Relaxed structures from a DFT study of Al(C2H5)2I adsorbed on Al-terminated Al3Ti(110)

They can include metastable forms and reference structures, such as a clean host or a free molecule. Learned potentials proposed many of the starting structures, and made any amorphous part.

A slab (Al67C4H10ITi18), relaxed in rev-vdW-DF2 with the first 48 atoms held:
100
Lattice="10.842 0 0 -2.7105 12.9145 0 0 0 27.5" pbc="T T F"
Al 1.355 2.152 6
Al 4.066 2.152 6
Al 6.776 2.152 6
Al 9.487 2.152 6
Al -1.355 6.457 6
Al 1.355 6.457 6
Al 4.066 6.457 6
Al 6.776 6.457 6
Al -1.355 10.762 6
Al 1.355 10.762 6
Al 4.066 10.762 6
Al 6.776 10.762 6
Al 0 0 7.355
Ti 2.711 0 7.355
Al 5.421 0 7.355
Ti 8.132 0 7.355
Ti 0 4.305 7.355
Al 2.71 4.305 7.355
Ti 5.421 4.305 7.355
Al 8.132 4.305 7.355
Al 0 8.61 7.355
Ti 2.711 8.61 7.355
Al 5.421 8.61 7.355
Ti 8.131 8.61 7.355
Al 1.355 2.152 8.71
Al 4.066 2.152 8.71
Al 6.776 2.152 8.71
Al 9.487 2.152 8.71
Al -1.355 6.457 8.71
Al 1.355 6.457 8.71
Al 4.066 6.457 8.71
Al 6.776 6.457 8.71
Al -1.355 10.762 8.71
Al 1.355 10.762 8.71
Al 4.066 10.762 8.71
Al 6.776 10.762 8.71
Ti 0 0 10.066
Al 2.711 0 10.066
Ti 5.421 0 10.066
Al 8.132 0 10.066
Al 0 4.305 10.066
Ti 2.71 4.305 10.066
Al 5.421 4.305 10.066
Ti 8.132 4.305 10.066
Ti 0 8.61 10.066
Al 2.711 8.61 10.066
Ti 5.421 8.61 10.066
Al 8.131 8.61 10.066
Al 4.072 2.148 11.408
Al 1.363 2.157 11.406
Al 6.782 2.151 11.403
Al 9.493 2.15 11.408
Al 1.351 6.459 11.383
Al 4.057 6.462 11.422
Al 6.769 6.461 11.38
Al 9.48 6.454 11.408
Al -1.357 10.763 11.404
Al 1.355 10.76 11.369
Al 6.774 10.758 11.366
Al 4.058 10.761 11.502
Ti 2.713 0.005 12.776
Ti -0.002 4.298 12.773
Ti 5.43 4.308 12.778
Ti 2.665 8.6 12.792
Ti 8.121 8.608 12.772
Ti 5.444 12.913 12.762
Al -0.04 8.604 12.913
Al 0.012 0.023 12.956
Al 2.724 4.321 12.974
Al 8.136 4.284 12.966
Al 5.396 8.629 12.972
Al 2.733 12.873 12.982
Al 1.291 6.395 13.992
Al 6.793 6.448 14.019
Al 1.303 10.787 13.977
Al 6.804 10.775 13.989
Al 6.78 2.135 14.056
Al 9.487 2.145 14.064
Al 1.364 2.152 14.063
Al 4.079 2.161 14.06
Al 9.468 6.455 14.065
Al -1.365 10.76 14.053
Al 4.085 6.458 14.168
Al 4.074 10.754 14.375
Al 2.272 8.54 15.45
H -0.037 8.834 16.405
C 4.205 10.926 16.404
H 7.397 0.144 16.468
H 2.957 12.715 16.647
H 5.22 10.584 16.681
I 4.17 6.941 16.887
C 0.938 8.758 16.924
H 3.528 10.237 16.939
C 3.965 12.352 16.911
H 1.107 10.895 17.41
H 0.919 7.796 17.466
C 1.088 9.917 17.918
H 4.063 12.421 18.007
H 2.016 9.835 18.505
H 0.252 9.94 18.636

A slab (Al67C4H10ITi18), relaxed in rev-vdW-DF2 with the first 48 atoms held:
100
Lattice="10.842 0 0 -2.7105 12.9145 0 0 0 27.5" pbc="T T F"
Al 1.355 2.152 6
Al 4.066 2.152 6
Al 6.776 2.152 6
Al 9.487 2.152 6
Al -1.355 6.457 6
Al 1.355 6.457 6
Al 4.066 6.457 6
Al 6.776 6.457 6
Al -1.355 10.762 6
Al 1.355 10.762 6
Al 4.066 10.762 6
Al 6.776 10.762 6
Al 0 0 7.355
Ti 2.711 0 7.355
Al 5.421 0 7.355
Ti 8.132 0 7.355
Ti 0 4.305 7.355
Al 2.71 4.305 7.355
Ti 5.421 4.305 7.355
Al 8.132 4.305 7.355
Al 0 8.61 7.355
Ti 2.711 8.61 7.355
Al 5.421 8.61 7.355
Ti 8.131 8.61 7.355
Al 1.355 2.152 8.71
Al 4.066 2.152 8.71
Al 6.776 2.152 8.71
Al 9.487 2.152 8.71
Al -1.355 6.457 8.71
Al 1.355 6.457 8.71
Al 4.066 6.457 8.71
Al 6.776 6.457 8.71
Al -1.355 10.762 8.71
Al 1.355 10.762 8.71
Al 4.066 10.762 8.71
Al 6.776 10.762 8.71
Ti 0 0 10.066
Al 2.711 0 10.066
Ti 5.421 0 10.066
Al 8.132 0 10.066
Al 0 4.305 10.066
Ti 2.71 4.305 10.066
Al 5.421 4.305 10.066
Ti 8.132 4.305 10.066
Ti 0 8.61 10.066
Al 2.711 8.61 10.066
Ti 5.421 8.61 10.066
Al 8.131 8.61 10.066
Al 1.364 2.148 11.423
Al 9.494 2.149 11.381
Al 4.07 2.151 11.385
Al 6.783 2.156 11.408
Al 1.349 6.462 11.408
Al 4.057 6.453 11.407
Al 6.77 6.46 11.408
Al 9.48 6.459 11.408
Al 1.355 10.764 11.367
Al 4.066 10.762 11.403
Al 6.777 10.765 11.364
Al -1.347 10.76 11.501
Ti 2.755 0.007 12.792
Ti 8.141 0.003 12.77
Ti -0.009 4.302 12.782
Ti 5.423 4.313 12.775
Ti 2.708 8.606 12.775
Ti 8.107 8.611 12.758
Al 5.459 0.009 12.913
Al 2.696 4.29 12.979
Al 8.127 4.33 12.969
Al 5.409 8.592 12.959
Al -0.021 8.65 12.965
Al -2.685 12.894 12.98
Al 4.127 2.215 13.994
Al 9.469 2.162 14.019
Al 1.409 10.74 13.974
Al 6.746 10.756 13.987
Al 6.794 2.156 14.064
Al -1.36 6.483 14.065
Al 1.342 6.451 14.062
Al 4.056 6.459 14.063
Al 6.775 6.468 14.066
Al 4.076 10.767 14.052
Al 1.335 2.147 14.17
Al -1.366 10.745 14.371
Al 3.14 0.069 15.451
C -1.397 10.445 16.385
H 2.741 12.69 16.423
H -0.873 9.48 16.526
H 7.427 9.605 16.55
I 1.186 1.573 16.887
H -0.792 11.186 16.935
H 7.517 11.351 16.901
C 1.767 12.833 16.929
C 8.049 10.391 17.015
H 4.521 0.922 17.389
H 1.568 10.751 17.598
C 1.582 11.769 18.017
H 8.089 10.172 18.096
H 0.639 11.909 18.569
H 2.398 11.807 18.758

A slab (Al67C4H10ITi18), relaxed in rev-vdW-DF2 with the first 48 atoms held:
100
Lattice="10.842 0 0 -2.7105 12.9145 0 0 0 27.5" pbc="T T F"
Al 1.355 2.152 6
Al 4.066 2.152 6
Al 6.776 2.152 6
Al 9.487 2.152 6
Al -1.355 6.457 6
Al 1.355 6.457 6
Al 4.066 6.457 6
Al 6.776 6.457 6
Al -1.355 10.762 6
Al 1.355 10.762 6
Al 4.066 10.762 6
Al 6.776 10.762 6
Al 0 0 7.355
Ti 2.711 0 7.355
Al 5.421 0 7.355
Ti 8.132 0 7.355
Ti 0 4.305 7.355
Al 2.71 4.305 7.355
Ti 5.421 4.305 7.355
Al 8.132 4.305 7.355
Al 0 8.61 7.355
Ti 2.711 8.61 7.355
Al 5.421 8.61 7.355
Ti 8.131 8.61 7.355
Al 1.355 2.152 8.71
Al 4.066 2.152 8.71
Al 6.776 2.152 8.71
Al 9.487 2.152 8.71
Al -1.355 6.457 8.71
Al 1.355 6.457 8.71
Al 4.066 6.457 8.71
Al 6.776 6.457 8.71
Al -1.355 10.762 8.71
Al 1.355 10.762 8.71
Al 4.066 10.762 8.71
Al 6.776 10.762 8.71
Ti 0 0 10.066
Al 2.711 0 10.066
Ti 5.421 0 10.066
Al 8.132 0 10.066
Al 0 4.305 10.066
Ti 2.71 4.305 10.066
Al 5.421 4.305 10.066
Ti 8.132 4.305 10.066
Ti 0 8.61 10.066
Al 2.711 8.61 10.066
Ti 5.421 8.61 10.066
Al 8.131 8.61 10.066
Al 4.057 2.148 11.426
Al 6.769 2.148 11.382
Al 1.351 2.151 11.382
Al 9.48 2.157 11.406
Al -1.348 6.467 11.405
Al 1.363 6.458 11.406
Al 4.072 6.455 11.41
Al 6.784 6.454 11.411
Al -1.355 10.764 11.37
Al 4.065 10.764 11.362
Al 6.777 10.762 11.405
Al 1.348 10.762 11.5
Ti 2.667 0.006 12.793
Ti 8.122 0.004 12.771
Ti -0.001 4.321 12.776
Ti 5.431 4.294 12.78
Ti 2.734 8.607 12.756
Ti 8.134 8.61 12.774
Al 10.805 0.006 12.913
Al 2.725 4.298 12.986
Al 8.138 4.323 12.961
Al 5.432 8.587 12.963
Al 0.022 8.656 12.962
Al 2.685 12.896 12.981
Al 1.298 2.218 13.991
Al 6.795 2.158 14.02
Al -1.411 10.74 13.977
Al 4.096 10.754 13.985
Al 9.472 2.155 14.062
Al -1.345 6.467 14.057
Al 1.369 6.491 14.061
Al 4.071 6.455 14.067
Al 6.778 6.453 14.07
Al 6.765 10.764 14.055
Al 4.086 2.15 14.173
Al 1.366 10.749 14.368
Al 2.28 0.071 15.45
C 1.402 10.44 16.381
H 8.097 12.701 16.42
H 0.887 9.47 16.517
H 3.427 9.618 16.542
I 4.235 1.57 16.889
H 0.79 11.173 16.933
H 3.322 11.362 16.899
C -1.77 12.834 16.928
C 2.798 10.397 17.009
H 0.904 0.92 17.396
H -1.581 10.746 17.579
C -1.592 11.761 18.007
H 2.761 10.174 18.09
H -0.649 11.891 18.562
H -2.408 11.795 18.747

A slab (Al67C4H10ITi18), relaxed in rev-vdW-DF2 with the first 48 atoms held:
100
Lattice="10.842 0 0 -2.7105 12.9145 0 0 0 27.5" pbc="T T F"
Al 1.355 2.152 6
Al 4.066 2.152 6
Al 6.776 2.152 6
Al 9.487 2.152 6
Al -1.355 6.457 6
Al 1.355 6.457 6
Al 4.066 6.457 6
Al 6.776 6.457 6
Al -1.355 10.762 6
Al 1.355 10.762 6
Al 4.066 10.762 6
Al 6.776 10.762 6
Al 0 0 7.355
Ti 2.711 0 7.355
Al 5.421 0 7.355
Ti 8.132 0 7.355
Ti 0 4.305 7.355
Al 2.71 4.305 7.355
Ti 5.421 4.305 7.355
Al 8.132 4.305 7.355
Al 0 8.61 7.355
Ti 2.711 8.61 7.355
Al 5.421 8.61 7.355
Ti 8.131 8.61 7.355
Al 1.355 2.152 8.71
Al 4.066 2.152 8.71
Al 6.776 2.152 8.71
Al 9.487 2.152 8.71
Al -1.355 6.457 8.71
Al 1.355 6.457 8.71
Al 4.066 6.457 8.71
Al 6.776 6.457 8.71
Al -1.355 10.762 8.71
Al 1.355 10.762 8.71
Al 4.066 10.762 8.71
Al 6.776 10.762 8.71
Ti 0 0 10.066
Al 2.711 0 10.066
Ti 5.421 0 10.066
Al 8.132 0 10.066
Al 0 4.305 10.066
Ti 2.71 4.305 10.066
Al 5.421 4.305 10.066
Ti 8.132 4.305 10.066
Ti 0 8.61 10.066
Al 2.711 8.61 10.066
Ti 5.421 8.61 10.066
Al 8.131 8.61 10.066
Al 1.347 2.148 11.407
Al 4.059 2.155 11.409
Al 6.769 2.154 11.406
Al 9.48 2.158 11.407
Al -1.355 6.458 11.361
Al 1.355 6.458 11.403
Al 4.067 6.46 11.364
Al -1.351 10.76 11.387
Al 1.36 10.766 11.403
Al 4.071 10.759 11.381
Al 6.785 10.76 11.419
Al 6.784 6.457 11.503
Ti 2.711 0.006 12.775
Ti 8.119 0.003 12.774
Ti -0.001 4.3 12.774
Ti 5.397 4.306 12.758
Ti 2.72 8.613 12.771
Ti 8.172 8.617 12.803
Al 0.039 8.616 12.921
Al 5.416 0.029 12.966
Al 2.7 4.286 12.959
Al 8.111 4.34 12.965
Al 5.444 8.593 12.991
Al 8.117 12.897 12.971
Al -1.3 6.429 13.964
Al 4.038 6.45 13.988
Al -1.3 10.816 14
Al 4.045 10.776 14.018
Al 9.474 2.144 14.062
Al 1.346 2.153 14.063
Al 4.063 2.163 14.067
Al 6.771 2.177 14.064
Al 1.368 6.461 14.052
Al 1.372 10.774 14.055
Al 6.749 10.778 14.161
Al 6.772 6.439 14.376
Al 8.505 8.655 15.455
H 6.924 5.004 16.446
C 6.693 6.085 16.385
H 4.527 5.799 16.58
H 0.644 9.215 16.58
H 7.497 6.584 16.95
H -0.804 7.172 16.911
I 6.744 10.428 16.891
H 5.075 7.442 16.989
C 5.345 6.376 17.052
C -1.232 8.182 17.054
C -0.111 9.179 17.383
H -0.5 10.201 17.516
H 8.915 8.098 17.907
H 5.343 6.1 18.12
H 0.418 8.906 18.311

A slab (Al67C4H10ITi18), relaxed in rev-vdW-DF2 with the first 48 atoms held:
100
Lattice="10.842 0 0 -2.7105 12.9145 0 0 0 27.5" pbc="T T F"
Al 1.355 2.152 6
Al 4.066 2.152 6
Al 6.776 2.152 6
Al 9.487 2.152 6
Al -1.355 6.457 6
Al 1.355 6.457 6
Al 4.066 6.457 6
Al 6.776 6.457 6
Al -1.355 10.762 6
Al 1.355 10.762 6
Al 4.066 10.762 6
Al 6.776 10.762 6
Al 0 0 7.355
Ti 2.711 0 7.355
Al 5.421 0 7.355
Ti 8.132 0 7.355
Ti 0 4.305 7.355
Al 2.71 4.305 7.355
Ti 5.421 4.305 7.355
Al 8.132 4.305 7.355
Al 0 8.61 7.355
Ti 2.711 8.61 7.355
Al 5.421 8.61 7.355
Ti 8.131 8.61 7.355
Al 1.355 2.152 8.71
Al 4.066 2.152 8.71
Al 6.776 2.152 8.71
Al 9.487 2.152 8.71
Al -1.355 6.457 8.71
Al 1.355 6.457 8.71
Al 4.066 6.457 8.71
Al 6.776 6.457 8.71
Al -1.355 10.762 8.71
Al 1.355 10.762 8.71
Al 4.066 10.762 8.71
Al 6.776 10.762 8.71
Ti 0 0 10.066
Al 2.711 0 10.066
Ti 5.421 0 10.066
Al 8.132 0 10.066
Al 0 4.305 10.066
Ti 2.71 4.305 10.066
Al 5.421 4.305 10.066
Ti 8.132 4.305 10.066
Ti 0 8.61 10.066
Al 2.711 8.61 10.066
Ti 5.421 8.61 10.066
Al 8.131 8.61 10.066
Al 4.057 2.148 11.426
Al 6.769 2.148 11.382
Al 1.351 2.151 11.382
Al 9.48 2.157 11.406
Al -1.348 6.467 11.405
Al 1.363 6.458 11.406
Al 4.072 6.455 11.41
Al 6.784 6.454 11.411
Al -1.355 10.764 11.37
Al 4.065 10.764 11.362
Al 6.777 10.762 11.405
Al 1.348 10.762 11.5
Ti 2.667 0.006 12.792
Ti 8.122 0.004 12.771
Ti -0.001 4.32 12.776
Ti 5.431 4.293 12.78
Ti 2.734 8.607 12.756
Ti 8.135 8.61 12.774
Al 10.805 0.006 12.913
Al 2.725 4.298 12.986
Al 8.138 4.323 12.961
Al 5.432 8.587 12.963
Al 0.022 8.656 12.961
Al 2.685 12.896 12.981
Al 1.298 2.218 13.991
Al 6.795 2.158 14.02
Al -1.411 10.739 13.977
Al 4.096 10.754 13.986
Al 9.472 2.155 14.061
Al -1.345 6.467 14.057
Al 1.369 6.491 14.061
Al 4.071 6.455 14.067
Al 6.778 6.452 14.07
Al 6.765 10.764 14.055
Al 4.086 2.15 14.173
Al 1.366 10.748 14.367
Al 2.282 0.069 15.45
C 1.401 10.44 16.38
H 8.103 12.684 16.427
H 0.882 9.472 16.517
H 3.422 9.609 16.543
I 4.237 1.569 16.889
H 0.792 11.175 16.933
H 3.325 11.354 16.898
C -1.765 12.839 16.93
C 2.797 10.391 17.009
H 0.898 0.933 17.379
H -1.552 10.765 17.62
C -1.569 11.788 18.028
H 2.759 10.17 18.09
H -0.624 11.939 18.573
H -2.381 11.83 18.772

A slab (Al67C4H10ITi18), relaxed in rev-vdW-DF2 with the first 48 atoms held:
100
Lattice="10.842 0 0 -2.7105 12.9145 0 0 0 27.5" pbc="T T F"
Al 1.355 2.152 6
Al 4.066 2.152 6
Al 6.776 2.152 6
Al 9.487 2.152 6
Al -1.355 6.457 6
Al 1.355 6.457 6
Al 4.066 6.457 6
Al 6.776 6.457 6
Al -1.355 10.762 6
Al 1.355 10.762 6
Al 4.066 10.762 6
Al 6.776 10.762 6
Al 0 0 7.355
Ti 2.711 0 7.355
Al 5.421 0 7.355
Ti 8.132 0 7.355
Ti 0 4.305 7.355
Al 2.71 4.305 7.355
Ti 5.421 4.305 7.355
Al 8.132 4.305 7.355
Al 0 8.61 7.355
Ti 2.711 8.61 7.355
Al 5.421 8.61 7.355
Ti 8.131 8.61 7.355
Al 1.355 2.152 8.71
Al 4.066 2.152 8.71
Al 6.776 2.152 8.71
Al 9.487 2.152 8.71
Al -1.355 6.457 8.71
Al 1.355 6.457 8.71
Al 4.066 6.457 8.71
Al 6.776 6.457 8.71
Al -1.355 10.762 8.71
Al 1.355 10.762 8.71
Al 4.066 10.762 8.71
Al 6.776 10.762 8.71
Ti 0 0 10.066
Al 2.711 0 10.066
Ti 5.421 0 10.066
Al 8.132 0 10.066
Al 0 4.305 10.066
Ti 2.71 4.305 10.066
Al 5.421 4.305 10.066
Ti 8.132 4.305 10.066
Ti 0 8.61 10.066
Al 2.711 8.61 10.066
Ti 5.421 8.61 10.066
Al 8.131 8.61 10.066
Al 9.491 2.149 11.429
Al 1.352 2.152 11.388
Al 4.06 2.153 11.41
Al 6.772 2.151 11.393
Al -1.351 6.456 11.396
Al 1.355 6.457 11.397
Al 4.067 6.459 11.406
Al 6.781 6.458 11.404
Al -1.357 10.766 11.409
Al 1.35 10.761 11.408
Al 4.063 10.763 11.408
Al 6.774 10.763 11.406
Ti 2.706 0.007 12.777
Ti 8.115 0.002 12.761
Ti 0.009 4.296 12.818
Ti 5.423 4.308 12.775
Ti 2.711 8.611 12.785
Ti 8.131 8.615 12.79
Al 10.832 0.041 12.942
Al 2.728 4.321 12.923
Al 8.13 4.291 12.983
Al -0.002 8.609 12.982
Al 5.421 8.625 12.973
Al 2.7 12.912 12.959
Al 6.752 2.149 14.039
Al 1.383 2.176 14.038
Al 9.481 6.442 14.045
Al 1.379 6.462 14.025
Al 4.068 2.162 14.064
Al 4.074 6.46 14.06
Al 6.773 6.464 14.052
Al -1.361 10.778 14.063
Al 1.348 10.773 14.063
Al 4.065 10.774 14.063
Al 6.774 10.79 14.061
Al 9.46 2.123 14.183
Al 0.054 4.316 15.817
H 2.642 4.468 16.079
H 8.403 4.744 16.486
H 9.281 6.273 16.493
I 10.038 1.619 16.791
C 1.803 4.501 16.798
C 9.362 5.202 16.793
H 1.769 5.55 17.162
H 2.233 2.527 17.642
C 2.112 3.569 17.977
C 9.508 5.165 18.322
H 3.045 3.86 18.49
H 1.309 3.571 18.729
H 9.536 4.128 18.691
H -0.405 5.657 18.652
H 8.671 5.672 18.829
